Relaxed surfaces of Mg3Hf5O13 (P1)

Miller indices refer to the conventional cell with roughly a = 5.8 Å, b = 5.4 Å, c = 18.2 Å, alpha = 90.0°, beta = 94.0°, gamma = 62.5°. A slab's termination, or an adsorbate's site, needn't be the most stable one. Unless it was free, the lattice is the bulk crystal's, which may come from another functional.

A (001) slab (10 Hf, 6 Mg and 26 O atoms), relaxed in r2SCAN with the first 22 atoms held:
42
Lattice="5.3312 0 0 -2.6443 5.1702 0 0 0 32.7042" pbc="T T F"
O 1.131 2.607 11.829
Mg 2.753 4.128 12.093
O -0.736 4.824 12.513
O 3.603 2.249 13.187
Hf 0.072 3.236 13.54
O 1.859 4.236 13.958
O 0.874 1.693 14.629
Mg 2.709 2.394 15.075
O -0.986 3.895 15.28
Hf 0.004 0.158 15.478
O 3.544 0.865 16.003
O 1.871 3.516 16.663
Hf 0.05 4.462 17.022
O 0.885 0.248 17.407
O -0.786 2.904 18.081
Hf 2.749 3.61 18.59
O 1.094 5.045 18.782
Mg 0.044 1.381 19.03
O 1.881 2.077 19.446
O -1.776 4.719 20.108
Hf 2.7 0.508 20.487
O 4.447 1.525 20.939
O -1.592 4.541 7.794
O 4.085 1.501 8.352
Mg 0.133 5.125 8.422
Hf 2.919 3.117 8.68
O 0.947 3.421 8.83
O 1.902 1.05 9.819
Hf 0.081 1.878 9.923
O 3.708 3.062 10.523
O 4.528 0.414 11.055
Hf 2.758 1.192 11.695
O 0.788 4.1 21.563
Mg 2.633 4.845 21.869
O 1.552 1.067 22.237
Hf -0.066 2.623 22.617
O 3.528 3.428 23.084
O 4.441 0.836 23.639
Hf 2.468 1.359 23.976
O 1.249 2.96 24.233
Mg 2.65 4.485 24.57
O 1.639 0.125 25.125

A (101) slab (30 Hf, 18 Mg and 78 O atoms), relaxed in r2SCAN with the first 76 atoms held:
126
Lattice="5.3312 0 0 -2.5156 19.5716 0 0 0 31.6931" pbc="T T F"
O 3.572 6.203 12.056
O 0.9 7.735 12.123
O 3.517 0.147 12.206
O 1.094 4.786 12.205
O -1.513 12.256 12.238
O 0.987 13.612 12.158
O -1.757 15.24 12.2
O -1.457 18.44 12.21
O 0.81 1.859 12.32
O 0.891 16.938 12.336
O 3.555 3.432 12.38
O 3.561 9.316 12.398
O 0.958 10.861 12.395
Mg 2.652 1.767 13.147
Mg 0.065 9.153 13.213
Mg 2.845 16.862 13.219
Hf 0.056 3.425 13.412
Hf 2.759 10.889 13.443
Mg 2.731 5.1 13.699
Mg 0.108 12.56 13.752
Mg 0.134 18.468 13.846
O 1.802 3.372 14.523
O 4.567 4.963 14.498
O -0.785 10.861 14.526
O 4.3 2.017 14.627
O 1.95 12.421 14.553
O 1.701 9.505 14.687
O 2.076 18.456 14.748
O 1.874 0.636 14.751
O 1.901 6.535 14.776
O -0.773 8.078 14.834
O -0.716 14.019 14.812
O -0.943 17 14.794
O 1.951 15.599 14.899
Hf 0.029 0.575 15.62
Hf 0.105 6.316 15.618
Hf 2.817 13.774 15.667
Hf 2.736 8.086 15.845
Hf 0.119 15.594 15.846
Hf 2.669 2.259 16.105
Hf 0.046 9.839 16.094
Hf 2.777 17.183 16.271
O 0.928 8.073 16.876
O 3.587 9.605 16.943
O 3.745 0.738 17.03
O 0.873 2.016 17.026
O 3.781 6.656 17.025
O -1.657 15.481 16.979
O 0.93 17.11 17.02
O 3.496 3.729 17.14
O 1.174 14.126 17.058
O 0.911 5.302 17.2
O 0.916 11.186 17.219
O 3.645 12.731 17.216
O -1.754 18.808 17.156
Mg 0.008 3.637 17.967
Mg 2.752 11.023 18.034
Mg 0.201 18.732 18.039
Hf 2.742 5.295 18.233
Hf 0.114 12.758 18.263
Mg 0.086 6.969 18.52
Mg 2.795 14.43 18.572
Mg 0.006 0.767 18.666
O 4.489 5.242 19.343
O 1.923 6.833 19.318
O 1.902 12.731 19.346
O 1.656 3.887 19.447
O -0.694 14.29 19.373
O -0.943 11.374 19.507
O 1.947 0.754 19.569
O 4.561 2.506 19.571
O -0.744 8.405 19.596
O 1.971 15.888 19.632
O 1.744 18.87 19.614
O 1.914 9.948 19.654
O -0.694 17.469 19.719
O 3.366 0.338 7.387
O 0.711 1.808 7.708
Mg 5.01 0.253 8.276
Hf 2.42 1.465 8.562
Mg 0.062 3.154 9.066
O 1.971 3.288 9.507
O 1.519 0.137 9.814
O 4.347 1.576 9.792
Mg 2.812 16.718 9.845
O 4.548 4.703 9.883
O 1.953 18.432 9.874
O 1.88 6.279 10.036
O 4.317 7.768 10.032
O 1.891 12.188 10
O -0.618 16.71 9.986
O -0.723 13.69 10.128
O 1.777 15.174 10.099
Hf 2.754 4.523 10.79
Hf 0.066 6.345 10.872
Hf 0.235 12.049 10.931
Hf 0.136 18.352 10.857
Hf 2.808 13.685 11.012
Hf -0.06 0.467 11.271
Hf 2.791 7.826 11.284
Hf 0.1 15.33 11.338
Hf 2.687 8.334 20.441
Hf 0.205 15.591 20.517
Hf 2.65 2.463 20.6
Hf 2.8 17.422 20.657
Hf -0.087 4.029 20.777
Hf 0.079 9.831 20.825
Hf 2.724 11.652 20.93
Hf 0.125 18.975 21.033
O 3.604 3.844 21.72
O 1.161 8.405 21.681
O 3.6 9.889 21.676
O 0.986 2.623 21.801
O 0.926 11.462 21.844
O 1.065 17.326 21.834
O 3.439 0.996 21.918
O -1.402 16.045 21.867
O -1.701 18.942 21.883
O 1.076 14.552 22.002
Mg -0.016 1.057 22.243
O 3.487 12.903 22.21
Mg 0.045 12.98 22.73
Hf 3.026 14.755 23.132
Mg 0.415 15.951 23.503
O -0.627 14.382 24.04
O 2.085 15.862 24.335

A (10-1) slab (30 Hf, 18 Mg and 78 O atoms), relaxed in r2SCAN with the first 60 atoms held:
126
Lattice="5.3312 0 0 -2.5581 18.5364 0 0 0 31.0065" pbc="T T F"
O -0.756 18.362 11.895
O -1.796 13.46 11.993
Mg 2.731 1.73 12.09
O 0.9 4.8 12.114
O 1.928 9.679 12.589
O 4.567 1.198 12.701
Mg 0.158 12.936 12.708
O 1.187 14.809 12.666
Hf 0.111 16.589 12.667
O 3.561 6.008 13.172
Hf 0.131 9.025 13.192
O -1.685 15.903 13.328
O -0.736 10.984 13.486
O 1.901 2.396 13.756
Mg 0.065 5.445 13.783
O 0.958 7.329 13.973
O 1.701 12.235 14.124
Mg 2.779 13.982 14.078
Hf 2.764 10.487 14.293
O 0.938 17.306 14.316
Hf 0.105 1.771 14.361
O 4.558 3.684 14.608
O 3.818 8.602 14.563
O -0.611 13.502 14.843
Hf 2.759 6.808 14.882
Mg 2.781 16.797 14.974
O 0.911 0.081 15.185
O 1.701 4.979 15.224
O 0.987 9.802 15.201
Hf 2.736 3.164 15.476
Hf 0.09 11.623 15.481
O 3.781 1.329 15.74
O -0.785 6.22 15.793
O 2.003 14.997 15.756
Mg 0.108 8.075 16.015
O 3.574 11.171 16.083
Hf 0.184 18.075 16.063
O 0.928 2.617 16.349
O -0.902 16.241 16.368
Hf 0.158 14.493 16.466
Hf 0.046 4.532 16.6
O 1.95 7.539 16.626
O 1.931 17.452 16.985
O 0.891 12.55 17.083
Mg 0.086 0.82 17.179
O 3.587 3.89 17.204
O -0.716 8.769 17.679
O 1.923 0.288 17.791
Mg 2.845 12.026 17.797
O -1.457 13.899 17.756
Hf 2.798 15.679 17.757
O 0.916 5.098 18.261
Hf 2.817 8.115 18.282
O 1.002 14.993 18.417
O 1.951 10.074 18.575
O 4.588 1.486 18.846
Mg 2.752 4.535 18.873
O 3.645 6.419 19.062
O -0.943 11.325 19.214
Mg 0.134 13.072 19.168
O -1.085 10.439 7.508
O 1.39 7.791 8.043
Hf 2.562 9.718 8.241
O 1.753 11.657 8.366
O 4.454 3.414 8.63
Mg 2.73 6.532 8.834
O 3.726 8.234 8.979
Hf -0.119 11.284 9.016
O -1.063 13.051 9.06
O -1.59 18.379 9.24
Hf 2.813 2.737 9.364
O 1.847 4.681 9.364
Hf 0.189 7.79 9.715
O 1.03 9.629 9.788
O 2.021 14.485 9.843
O 3.552 1.018 10.023
Mg 0.035 17.742 10.017
O 4.365 5.907 10.063
O 3.484 10.629 10.081
Mg 0.109 14.206 10.056
Hf 2.643 12.535 10.216
Hf 0.078 4.132 10.271
O 1.084 2.33 10.608
O 1.925 7.11 10.719
O -0.662 15.887 10.708
Hf 0.092 0.435 10.825
O 0.733 12.369 10.875
Mg 2.833 8.964 11.036
O 3.519 3.513 11.139
O 1.715 17.161 11.222
Hf 2.798 15.412 11.41
Hf 2.693 5.453 11.537
O -0.679 8.381 11.555
Hf 2.797 0.841 19.424
Hf 0.117 9.515 19.387
O -1.727 16.401 19.391
O 1.196 7.7 19.717
O 1.96 2.813 19.804
Mg 0.119 15.954 19.93
O 2.006 12.566 19.982
Hf 0.068 5.877 20.14
O 1.036 17.728 20.22
O 4.405 3.988 20.328
O 3.676 8.877 20.299
Hf 2.769 10.727 20.494
Hf 0.08 2.187 20.665
O 1.169 0.415 20.86
O 1.91 5.3 20.95
O -0.619 14.112 20.869
Mg 2.873 7.067 20.97
O 0.949 10.199 21.209
Hf 2.81 17.154 21.294
O 1.805 15.281 21.355
O 3.626 1.685 21.546
Hf 2.674 3.569 21.591
O -0.831 6.43 21.733
Hf 2.822 13.544 21.741
O 3.597 11.589 22.073
O -0.689 16.625 22.085
Mg 0.269 18.388 22.162
O 1.031 2.896 22.316
Mg 0.154 11.55 22.333
Hf 0.097 14.85 22.636
O 1.156 13.092 22.859
O 1.891 17.683 22.877
O -1.538 14.171 23.372

A (010) slab (30 Hf, 18 Mg and 78 O atoms), relaxed in r2SCAN with the first 42 atoms held:
126
Lattice="5.8266 0 0 -1.752 18.2631 0 0 0 28.665" pbc="T T F"
O 0.958 15.782 12.226
O 1.748 0.319 12.308
O -1.124 13.743 12.272
Hf 2.719 14.929 12.326
Mg 3.18 8.429 12.362
O 4.074 16.455 12.466
O 4.61 1.214 12.929
O 0.977 3.311 12.912
Hf 2.595 2.052 12.99
Hf 2.152 5.054 13.018
Mg 1.622 11.44 12.998
O 3.775 3.864 13.127
O 0.128 6.039 13.098
Hf -0.056 16.884 13.632
O 2.605 6.928 13.716
O 4.648 8.903 13.657
O 3.708 11.677 13.748
Hf 0.577 8.048 13.758
O 1.905 9.589 13.936
Hf -1.138 13.445 14.332
O 2.921 14.502 14.264
O 0.65 12.428 14.404
Mg 5.382 4.311 14.477
O 1.651 17.38 14.693
Hf 4.754 0.736 14.9
O -0.139 15.231 14.916
O 2.747 1.765 15.004
O -1.114 18.006 14.986
O 1.614 4.779 15.127
Hf 3.611 9.99 15.063
O 5.528 2.521 15.637
O 0.777 7.592 15.701
Mg 1.952 15.51 15.662
O 4.354 5.51 15.783
Hf 2.524 6.499 15.78
O -0.505 10.455 16.169
Mg 2.142 0.182 16.264
Mg 1.798 3.116 16.317
Hf 0.848 11.983 16.339
O 3.541 8.333 16.364
O 2.612 11.138 16.439
O -1.137 13.172 16.398
O -0.008 12.944 7.06
O 0.857 16.081 7.309
O 3.405 17.689 7.496
Hf -0.415 14.624 7.748
O 3.35 14.566 7.912
O 3.85 6.117 8.117
O 4.469 2.827 8.217
O 1.376 4.42 8.317
O 1.603 1.34 8.445
Mg -0.275 11.562 8.367
Hf 5.274 4.695 8.546
Hf 2.411 16.319 8.454
Hf 5.442 1.046 8.593
Mg 2.549 3.009 8.946
O -0.358 9.627 8.898
Mg 2.105 6.171 8.98
Hf 4.357 7.991 8.991
O 2.437 8.419 9.041
O 0.239 6.707 9.1
O 1.542 11.527 9.157
Hf 2.417 13.312 9.525
O 0.587 14.447 9.468
O 4.231 12.356 9.654
O 2.218 17.987 9.821
O -0.816 17.19 9.98
Hf 2.114 0.458 10.242
Hf 1.364 9.783 10.19
O 3.125 15.19 10.301
O 0.093 1.47 10.503
O 5.1 4.555 10.485
O 2.981 2.298 10.871
O 4.278 7.572 10.913
Mg -0.565 15.387 10.906
O 1.981 5.569 11.073
Hf 0.085 6.363 11.132
O 2.97 10.244 11.397
Mg 3.593 18.089 11.463
Mg 5.108 2.883 11.647
O 0.219 10.876 11.624
Hf 4.306 11.776 11.595
O 2.301 12.981 11.563
O 1.118 8.167 11.66
O 4.15 0.497 16.986
O 1.332 13.96 17.019
O 3.374 16.064 16.981
Hf -0.736 15.168 17.061
Mg -0.071 8.722 17.162
O 0.635 16.656 17.201
Hf 5.042 2.191 17.577
O 1.138 1.293 17.672
O 3.391 3.405 17.673
Hf 4.556 5.24 17.746
Mg 4.127 11.634 17.763
O 0.296 4.015 17.931
O 2.639 6.277 17.857
O -0.585 7.062 18.442
O 1.377 9.206 18.429
O 0.37 11.875 18.41
Hf 3.125 8.413 18.464
Hf 2.265 17.113 18.485
O 4.467 9.803 18.699
Hf 1.27 13.675 18.971
O -0.561 14.634 19.003
O 3.053 12.652 19.098
O 2.114 15.416 19.475
O 2.879 0.04 19.612
Hf 1.094 0.74 19.613
O 5.039 2.034 19.604
O 3.987 17.359 19.678
Mg 3.312 2.936 19.773
O 4.084 4.802 19.888
Mg 2.388 5.829 19.851
Hf 0.504 10.305 20.042
Mg 0.197 3.748 20.103
O 3.256 7.481 20.281
Mg 3.91 15.348 20.31
O 1.641 2.488 20.488
Hf -0.618 6.946 20.451
O 0.748 5.507 20.701
O 0.114 8.591 21.005
O 2.124 10.79 21.01
O -0.493 11.709 21.013
Hf 3.488 12.227 20.994
O 3.333 14.023 21.595

A (100) slab (20 Hf, 12 Mg and 52 O atoms), relaxed in r2SCAN with the first 36 atoms held:
84
Lattice="5.3312 0 0 0.1287 18.3465 0 0 0 26.6377" pbc="T T F"
Hf 5.442 18.03 11.256
O 3.535 14.837 11.477
O 1.871 5.632 11.559
Mg 2.753 10.241 11.693
O 1.187 16.32 11.75
O 4.345 7.047 11.792
Hf 2.749 3.726 11.853
O 1.859 8.398 11.994
O 3.646 17.554 12.082
Mg 0.158 14.532 12.309
O 4.595 9.896 12.429
Hf 0.05 5.374 12.537
O 0.81 0.83 12.642
O 3.555 2.331 13.113
O 1.928 11.37 13.099
Hf 2.69 7 13.238
O 1.094 3.684 13.3
Mg 2.779 15.917 13.336
Mg 2.652 0.524 13.415
O 3.572 5.091 13.528
O 4.595 12.872 13.598
Hf 0.131 10.909 13.859
O 1.701 14.251 13.864
O 0.9 6.551 13.996
Hf 0.056 2.054 14.107
O 4.72 15.668 14.203
Hf 2.764 12.618 14.511
O 3.561 8.004 14.677
O 2.003 17.358 14.666
Mg 2.731 3.594 14.824
O 4.3 0.376 14.909
O 0.958 9.496 15.08
O 1.802 1.711 15.165
O 3.818 10.883 15.294
Hf 5.421 14.04 15.338
Mg 0.065 7.633 15.42
O 3.398 0.551 7.486
O 4.411 10.811 7.933
O 0.737 1.919 8.161
Mg 5.056 0.232 8.308
O 1.847 12.219 8.449
Hf 2.753 10.357 8.81
O 4.347 13.673 8.78
Hf 2.46 1.373 8.888
O 2.068 15.249 9.113
Hf 5.356 11.97 9.247
O 1.051 7.749 9.418
Mg 0.164 15.08 9.359
O 4.663 16.846 9.549
Mg 0.072 2.853 9.816
O 1.677 18.152 9.783
O 3.595 8.931 9.914
Hf 2.721 13.499 9.992
O 4.355 1.17 10.111
O 1.084 10.426 10.221
O 1.978 2.915 10.28
O 3.536 11.587 10.345
Mg 2.624 7.228 10.379
Hf 2.827 16.55 10.395
O 0.798 13.471 10.707
Hf 0.112 8.649 10.844
O 4.55 4.161 11.038
O 4.584 3.203 15.589
O 0.998 12.25 15.623
Hf 5.426 17.073 15.64
O 3.592 13.762 16.113
Hf 2.558 0.18 16.238
Hf 2.702 9.213 16.288
O 1.895 4.503 16.373
O 0.892 15.337 16.584
O 4.571 6.204 16.723
Mg 0.182 10.601 16.716
O 1.719 7.45 16.949
Mg 2.765 15.288 16.909
O 3.767 16.91 16.858
Hf 5.322 4.369 17.057
O 1.042 18.113 17.088
O 4.563 8.896 17.189
O 1.811 10.234 17.641
Hf 2.725 5.709 17.901
O 3.847 4.107 18.306
Hf 5.336 7.399 18.3
O 0.904 5.569 18.697
O 3.68 6.979 19.165

A (10-2) slab (30 Hf, 18 Mg and 78 O atoms), relaxed in r2SCAN with the first 49 atoms held:
126
Lattice="5.3312 0 0 0.0862 20.1014 0 0 0 29.2352" pbc="T T F"
O 4.677 14.939 11.739
Hf 5.379 12.96 11.882
O 1.908 8.719 11.955
O 0.896 18.753 12.193
O 3.531 12.37 12.349
O 4.545 2.301 12.569
Mg 2.739 18.094 12.701
O 0.874 5.943 12.919
Hf 2.749 1.544 12.997
O 1.96 16.155 13.002
O 4.573 9.643 13.285
Mg 2.709 5.244 13.368
O 3.641 19.802 13.366
Hf 0.116 15.487 13.561
O 1.871 3.332 13.72
Hf 2.775 8.857 13.703
O 0.848 13.451 13.665
O 4.387 17.203 13.909
O 3.603 7.019 14.028
Hf 0.142 19.055 14.078
O 1.094 0.767 14.219
Mg 2.803 12.764 14.224
Hf 0.05 2.609 14.428
O 1.908 10.678 14.482
O 4.345 4.429 14.644
O 3.831 14.586 14.658
Hf 0.072 6.284 14.775
O 1.889 18.219 14.812
O 1.131 8.101 14.922
O 3.572 1.859 15.134
Hf 0.077 9.993 15.137
Hf 2.755 16.308 15.11
O 4.345 11.727 15.417
O 1.859 5.486 15.508
Mg 2.817 20.012 15.482
O 0.959 15.477 15.575
O 3.631 9.1 15.842
Mg 0.092 13.429 15.815
Hf 2.69 3.648 15.862
O 4.654 19.342 15.939
Mg 2.753 7.223 16.193
O 0.9 2.875 16.283
O 2.033 12.771 16.433
O 4.595 6.55 16.648
Hf 2.734 10.791 16.575
O 3.583 16.584 16.886
O 0.887 10.201 17.042
O 1.901 0.132 17.263
Mg 0.094 15.925 17.394
O 3.72 1.069 7.532
O 1.7 4.572 7.86
Mg 5.294 0.142 8.094
O 3.667 8.324 8.242
Hf 0.096 3.665 8.434
O 4.55 18.39 8.421
O 0.936 1.869 8.61
O 1.763 11.935 8.615
Mg 5.295 7.46 8.763
O 4.495 5.543 8.921
Hf 0.143 11.026 9.142
Hf 2.94 17.472 9.07
O 1.734 19.321 9.087
Hf 2.792 1.103 9.204
O 0.919 9.213 9.236
O 3.576 15.638 9.209
O 3.683 3.022 9.506
Hf 2.692 4.85 9.596
O 4.561 12.892 9.767
Mg 5.353 15.066 9.8
O 1.603 6.641 9.878
Hf 2.761 8.479 9.904
O 1.14 16.74 9.975
O 4.541 0.344 10.152
O 3.73 10.359 10.216
O 0.82 4.012 10.344
Hf 2.738 12.221 10.354
Hf 0.159 18.577 10.373
O 4.519 7.667 10.813
O 1.61 13.904 10.763
Mg 0.116 2.014 10.86
O 3.637 17.73 10.931
O 0.893 11.241 11.057
O 1.955 1.404 11.225
Hf 5.317 5.837 11.174
Mg 2.731 15.526 11.166
O 3.505 5.108 11.527
Mg 0.088 9.317 11.558
O 3.495 3.738 17.634
O 4.714 13.975 17.719
Hf 0.209 19.451 17.665
Mg 5.342 3.147 17.999
O 1.935 7.443 18.022
O 0.998 17.633 18.038
Hf 2.785 13.356 18.216
O 3.57 11.318 18.287
Hf 0.131 6.669 18.395
O 4.607 1.165 18.508
O 1.72 15.017 18.514
O 0.912 4.831 18.737
Mg 0.16 10.676 18.881
Hf 2.792 16.867 18.923
O 3.913 18.654 18.963
Hf 2.726 0.353 19.213
O 4.587 8.487 19.171
O 1.727 2.156 19.355
O 1.262 12.451 19.391
Hf 5.381 14.12 19.64
O 4.608 16.008 19.556
Hf 2.677 4.051 19.659
O 3.819 5.88 19.693
O 1.028 19.721 19.906
Hf 2.727 7.693 19.965
O 3.714 13.273 20.115
Mg 0.24 17.775 20.061
O 1.792 9.575 20.17
Mg 2.917 11.253 20.238
O 4.519 3.281 20.285
Hf 5.318 1.469 20.423
O 0.934 6.954 20.58
O 1.88 16.946 20.59
Mg 0.132 5.03 20.778
O 4.669 10.645 20.81
O 3.694 0.589 20.969
Hf 5.302 8.839 21.058
O 1.755 4.179 21.323
O 3.694 7.971 21.709
